Relaxed crystal structures

MgFe2O4 (R3m), relaxed in r2SCAN+U:
{"group": "R3m", "cell": {"a": 5.953, "c": 14.599}, "sites": [["Mg", "3a", 0, 0, 0], ["Fe", "3a", 0, 0, 0.244], ["Mg", "3a", 0, 0, 0.6232], ["Fe", "9b", 0.8361, 0.1639, 0.7875], ["O", "3a", 0, 0, 0.3762], ["O", "3a", 0, 0, 0.8642], ["O", "9b", 0.8412, 0.1588, 0.5342], ["O", "9b", 0.8213, 0.1787, 0.0446]]}

FeCrO3 (C2/m), relaxed in r2SCAN+U:
{"group": "C2/m", "cell": {"a": 12.361, "b": 3.034, "c": 5.943, "beta": 104.18}, "sites": [["Fe", "4i", 0.0925, 0, 0.8017], ["Cr", "4i", 0.339, 0, 0.6737], ["O", "4i", 0.1651, 0, 0.1172], ["O", "4i", 0.1733, 0, 0.5613], ["O", "4i", 0.4965, 0, 0.2536]]}

Mg2Fe3CrO8 (R-3m), relaxed in r2SCAN+U:
{"group": "R-3m", "cell": {"a": 5.969, "c": 14.588}, "sites": [["Cr", "3a", 0, 0, 0], ["Mg", "6c", 0, 0, 0.3744], ["Fe", "9d", 0.5, 0.5, 0.5], ["O", "6c", 0, 0, 0.2399], ["O", "18h", 0.8477, 0.1523, 0.9149]]}

MgFe3O5 (Cmcm), relaxed in r2SCAN+U:
{"group": "Cmcm", "cell": {"a": 2.912, "b": 9.852, "c": 12.496}, "sites": [["Fe", "4a", 0, 0, 0], ["Fe", "8f", 0, 0.2613, 0.1151], ["Mg", "4c", 0, 0.5129, 0.25], ["O", "4c", 0, 0.1637, 0.25], ["O", "8f", 0, 0.3503, 0.5487], ["O", "8f", 0, 0.0953, 0.6437]]}

Fe4CrO8 (Cm), relaxed in r2SCAN+U:
{"group": "Cm", "cell": {"a": 10.191, "b": 5.918, "c": 5.898, "beta": 124.65}, "sites": [["Fe", "2a", 0, 0, 0], ["Fe", "2a", 0.377, 0, 0.1276], ["Fe", "4b", 0.1211, 0.2584, 0.6244], ["Cr", "2a", 0.3745, 0, 0.6067], ["O", "2a", 0.1317, 0, 0.3968], ["O", "2a", 0.1337, 0, 0.8727], ["O", "2a", 0.5992, 0, 0.3754], ["O", "2a", 0.6017, 0, 0.8299], ["O", "4b", 0.366, 0.2355, 0.8638], ["O", "4b", 0.3816, 0.2172, 0.3987]]}

Fe3CrO6 (Cm), relaxed in r2SCAN+U:
{"group": "Cm", "cell": {"a": 12.488, "b": 3.057, "c": 5.91, "beta": 104.06}, "sites": [["Fe", "2a", 0.0915, 0, 0.799], ["Fe", "2a", 0.9077, 0, 0.2044], ["Cr", "2a", 0.3409, 0, 0.6797], ["Fe", "2a", 0.6584, 0, 0.3212], ["O", "2a", 0.1651, 0, 0.1118], ["O", "2a", 0.8376, 0, 0.8884], ["O", "2a", 0.1754, 0, 0.5706], ["O", "2a", 0.828, 0, 0.4434], ["O", "2a", 0.4987, 0, 0.2602], ["O", "2a", 0.5005, 0, 0.7474]]}
